Relaxed point defects in In2BiSe (I41/amd)

Each is one defect in a periodic cell, named by the atoms that it adds and removes. Nearby atoms may have rearranged, and its site needn't be the most stable one. Unless it was free, the lattice is the bulk crystal's, which may come from another functional.

One Se vacancy (Bi12In24Se11), relaxed in r2SCAN+rVV10:
47
Lattice="3.0241 -9.0722 -5.9845 3.0241 9.0722 -5.9845 12.0963 24.1926 0" pbc="T T T"
Se 15.186 19.701 -10.496
Se 9.046 7.591 -10.439
In 11.951 13.633 -10.352
In 5.967 1.541 -10.225
In 14.804 25.728 -7.65
In 8.89 7.56 -7.601
Bi 9.171 10.606 -7.613
In 9.092 13.625 -7.603
In 15.243 19.663 -7.623
Bi 8.809 4.487 -7.48
Se 6.043 7.578 -7.47
Se 12.105 13.614 -7.451
Bi 9.006 16.711 -7.479
Se 12.177 19.668 -7.526
Bi 15.103 22.726 -7.476
Bi 15.46 28.695 -7.472
In 6.072 2.863 -7.45
In 12.296 10.481 -7.354
Bi 15.184 16.661 -7.362
In 11.93 22.56 -7.356
In 5.999 -1.762 -7.304
In 6.14 10.352 -7.347
In 12.11 16.51 -7.342
In 6.07 1.405 -4.768
In 6.045 7.406 -4.631
In 6.062 13.39 -4.612
In 12.108 13.533 -4.616
In 12.127 19.505 -4.634
In 12.101 25.605 -4.58
Bi 3.055 -4.45 -4.539
Bi 3.018 1.549 -4.5
Bi 3.03 7.606 -4.465
Bi 9.079 7.606 -4.458
Se 6.115 10.586 -4.508
In 9.123 10.621 -4.465
Bi 9.078 13.667 -4.472
Se 12.09 16.632 -4.545
Bi 9.125 19.707 -4.471
Se 12.066 22.685 -4.508
In 3.077 4.556 -4.365
In 8.873 16.678 -4.369
In 2.866 -1.484 -4.329
Se 6.051 4.612 -4.345
In 6.383 10.593 -1.651
In 12.034 22.684 -1.634
Se 3.07 4.554 -1.482
Se 9.014 16.636 -1.508
